Relaxed crystal structures

NaBaP (P63/mmc), relaxed in r2SCAN:
{"group": "P6_3/mmc", "cell": {"a": 4.864, "c": 8.363}, "sites": [["Ba", "2a", 0, 0, 0], ["Na", "2c", "1/3", "2/3", 0.25], ["P", "2d", "1/3", "2/3", 0.75]]}

NaRaP (P63/mmc), relaxed in r2SCAN:
{"group": "P6_3/mmc", "cell": {"a": 4.928, "c": 8.749}, "sites": [["Ra", "2a", 0, 0, 0], ["Na", "2c", "1/3", "2/3", 0.25], ["P", "2d", "1/3", "2/3", 0.75]]}

ThPH (P63/mmc), relaxed in LDA:
{"group": "P6_3/mmc", "cell": {"a": 3.965, "c": 7.322}, "sites": [["P", "2a", 0, 0, 0], ["Th", "2c", "1/3", "2/3", 0.25], ["H", "2d", "1/3", "2/3", 0.75]]}

LiBeP (P63/mmc), relaxed in r2SCAN:
{"group": "P6_3/mmc", "cell": {"a": 3.621, "c": 7.454}, "sites": [["Li", "2a", 0, 0, 0], ["Be", "2c", "1/3", "2/3", 0.25], ["P", "2d", "1/3", "2/3", 0.75]]}

LiSrP (F-43m), relaxed in r2SCAN:
{"group": "F-43m", "cell": {"a": 6.817}, "sites": [["Sr", "4a", 0, 0, 0], ["Li", "4b", 0.5, 0.5, 0.5], ["P", "4c", 0.25, 0.25, 0.25]]}

LiCaP (P63/mmc), relaxed in r2SCAN:
{"group": "P6_3/mmc", "cell": {"a": 4.245, "c": 7.397}, "sites": [["Ca", "2a", 0, 0, 0], ["Li", "2c", "1/3", "2/3", 0.25], ["P", "2d", "1/3", "2/3", 0.75]]}

LiZnP (P63/mmc), relaxed in r2SCAN:
{"group": "P6_3/mmc", "cell": {"a": 3.968, "c": 7.292}, "sites": [["Li", "2a", 0, 0, 0], ["Zn", "2c", "1/3", "2/3", 0.25], ["P", "2d", "1/3", "2/3", 0.75]]}

NaRaP (P-62m), relaxed in r2SCAN:
{"group": "P-62m", "cell": {"a": 8.13, "c": 4.793}, "sites": [["Na", "3f", 0.2406, 0, 0], ["Ra", "3g", 0.5869, 0, 0.5], ["P", "1b", 0, 0, 0.5], ["P", "2c", "1/3", "2/3", 0]]}

NaRaP (Pnma), relaxed in r2SCAN:
{"group": "Pnma", "cell": {"a": 8.203, "b": 4.821, "c": 9.144}, "sites": [["Ra", "4c", 0.0301, 0.25, 0.1863], ["Na", "4c", 0.1354, 0.25, 0.5632], ["P", "4c", 0.2673, 0.25, 0.8893]]}
